Monoclinic Pt2AlSi from first principles

Pt2AlSi was modelled from Pt2GaSi (P21/m; itself a constructed crystal) by replacing Ga by Al.

PBEsol: plane-wave DFT (VASP), gave the structure
MACE-MPA-0: machine-learned potential, relaxed for itself

Computing times, on virtual CPUs of a shared Intel Xeon server
Method | k-points | One run
PBEsol (VASP) | 6×10×6 | 2.2 min on 1 CPU
r2SCAN-L (VASP) | 6×10×6 | 3.9 min on 1 CPU
r2SCAN (VASP) | 6×10×6 | 3.7 min on 4 CPUs
MACE-MPA-0 | n/a | under 1 s on 1 CPU
One run is the wall time to compute the 8-atom cell from scratch, at fixed geometry with those k-points, plus any analysis of its bands, orbitals and charges, which differs between methods.

The density of states is a broadened average over interpolated bands, and can be 20% or more from the value at the Fermi level itself.

The crystal is monoclinic (P21/m). Its primitive cell in POSCAR format:
Pt2AlSi
1.0
5.5123 0 -0.018
0 3.5921 0
-0.0314 0 6.1344
Si Al Pt
2 2 4
Direct
0.1844 0.75 0.9177
0.8156 0.25 0.0823
0.678 0.75 0.5806
0.322 0.25 0.4194
0.0025 0.75 0.2942
0.9975 0.25 0.7058
0.5066 0.75 0.1879
0.4934 0.25 0.8121

Method | Formation energy (eV/atom) | Volume per atom (Å³) | Bulk modulus (GPa) | Density of states at E_F (states/eV per atom)
PBEsol | −0.871 | 15.18 | n/a | 0.22
MACE-MPA-0 | −0.859 | 15.56 | 166 | n/a

It has no band gap in PBEsol.

At 0 K, MACE-MPA-0 finds no imaginary vibration in a supercell of 64 atoms.